Relaxed surfaces of Al3Co2Au3 (P4/mmm)

Miller indices refer to the conventional cell with roughly a = 2.9 Å, c = 13.1 Å. A slab's termination, or an adsorbate's site, needn't be the most stable one. Unless it was free, the lattice is the bulk crystal's, which may come from another functional.

A (001) slab with H added as an adsorbate (Al15Au15Co10H, net moment 6.1 μB), relaxed in r2SCAN with the first 20 atoms held:
41
Lattice="2.932 5.864 0 -5.864 2.932 0 0 0 25.1928" pbc="T T F"
Au -1.466 1.466 5.845
Au -4.398 4.398 5.845
Au -1.466 4.398 5.845
Au 1.466 4.398 5.845
Au -1.466 7.33 5.845
Al 0 0 7.524
Al -2.932 2.932 7.524
Al 0 2.932 7.524
Al -2.932 5.864 7.524
Al 0 5.864 7.524
Co -1.466 1.466 8.895
Co -4.398 4.398 8.895
Co -1.466 4.398 8.895
Co 1.466 4.398 8.895
Co -1.466 7.33 8.895
Al 0 0 10.282
Al -2.932 2.932 10.282
Al 0 2.932 10.282
Al -2.932 5.864 10.282
Al 0 5.864 10.282
Co -1.465 1.467 11.691
Co -4.399 4.397 11.691
Co -1.467 4.395 11.713
Co 1.466 4.398 11.713
Co -1.465 7.333 11.713
Al -0.004 0.007 13.015
Al -2.932 2.932 13.004
Al 0.004 2.925 13.015
Al -2.93 5.865 13.013
Al -0.002 5.863 13.013
Au -1.469 1.448 14.709
Au -4.395 4.416 14.709
Au -1.447 4.371 14.722
Au 1.466 4.398 14.749
Au -1.485 7.357 14.722
Au -2.932 2.932 16.776
Au -0.022 5.848 16.791
Au -2.91 5.88 16.791
Au -0.003 2.978 16.903
Au -2.929 8.75 16.903
H 0 1.466 17.831

A (001) slab with CO added as an adsorbate (Al15Au15CCo10O, net moment 6.3 μB), relaxed in r2SCAN with the first 20 atoms held:
42
Lattice="2.932 5.864 0 -5.864 2.932 0 0 0 25.1928" pbc="T T F"
Au -1.466 1.466 5.845
Au -4.398 4.398 5.845
Au -1.466 4.398 5.845
Au 1.466 4.398 5.845
Au -1.466 7.33 5.845
Al 0 0 7.524
Al -2.932 2.932 7.524
Al 0 2.932 7.524
Al -2.932 5.864 7.524
Al 0 5.864 7.524
Co -1.466 1.466 8.895
Co -4.398 4.398 8.895
Co -1.466 4.398 8.895
Co 1.466 4.398 8.895
Co -1.466 7.33 8.895
Al 0 0 10.282
Al -2.932 2.932 10.282
Al 0 2.932 10.282
Al -2.932 5.864 10.282
Al 0 5.864 10.282
Co -1.467 1.466 11.697
Co -4.399 4.398 11.708
Co -1.465 4.398 11.708
Co 1.467 4.398 11.697
Co -1.466 7.33 11.705
Al -2.937 2.932 13.012
Al 0 2.932 13.002
Al -2.928 5.863 13.012
Al 0.002 5.866 13.013
Al 2.929 5.862 13.013
Au -1.485 1.461 14.691
Au -4.423 4.38 14.711
Au -1.443 4.415 14.711
Au 1.484 4.402 14.691
Au -1.467 7.329 14.761
Au -2.889 2.949 16.785
Au -0.002 2.93 16.764
Au -2.98 5.845 16.785
Au -5.722 2.958 16.932
Au -0.149 5.835 16.934
C 1.463 5.861 18.338
O 1.464 5.858 19.493

A (001) slab with CO added as an adsorbate (Al15Au15CCo10O, net moment 6.4 μB), relaxed in r2SCAN with the first 20 atoms held:
42
Lattice="2.932 5.864 0 -5.864 2.932 0 0 0 25.1928" pbc="T T F"
Au -1.466 1.466 5.845
Au -4.398 4.398 5.845
Au -1.466 4.398 5.845
Au 1.466 4.398 5.845
Au -1.466 7.33 5.845
Al 0 0 7.524
Al -2.932 2.932 7.524
Al 0 2.932 7.524
Al -2.932 5.864 7.524
Al 0 5.864 7.524
Co -1.466 1.466 8.895
Co -4.398 4.398 8.895
Co -1.466 4.398 8.895
Co 1.466 4.398 8.895
Co -1.466 7.33 8.895
Al 0 0 10.282
Al -2.932 2.932 10.282
Al 0 2.932 10.282
Al -2.932 5.864 10.282
Al 0 5.864 10.282
Co -1.464 1.467 11.704
Co -4.4 4.403 11.703
Co -1.471 4.396 11.711
Co 1.47 4.398 11.706
Co -1.465 7.325 11.717
Al -5.857 2.932 13.005
Al -2.943 2.928 13.014
Al 0 2.942 13.01
Al -2.938 5.862 13.004
Al 0.003 5.853 13.009
Au -1.461 1.46 14.667
Au -4.374 4.407 14.718
Au -1.493 4.423 14.725
Au 1.474 4.369 14.722
Au -1.507 7.297 14.718
Au 0.048 0.159 16.818
Au -2.96 2.837 16.755
Au -0.088 2.978 16.766
Au 0.154 5.833 16.81
Au -2.72 6.085 16.922
C -3.233 5.56 18.76
O -3.475 5.319 19.842
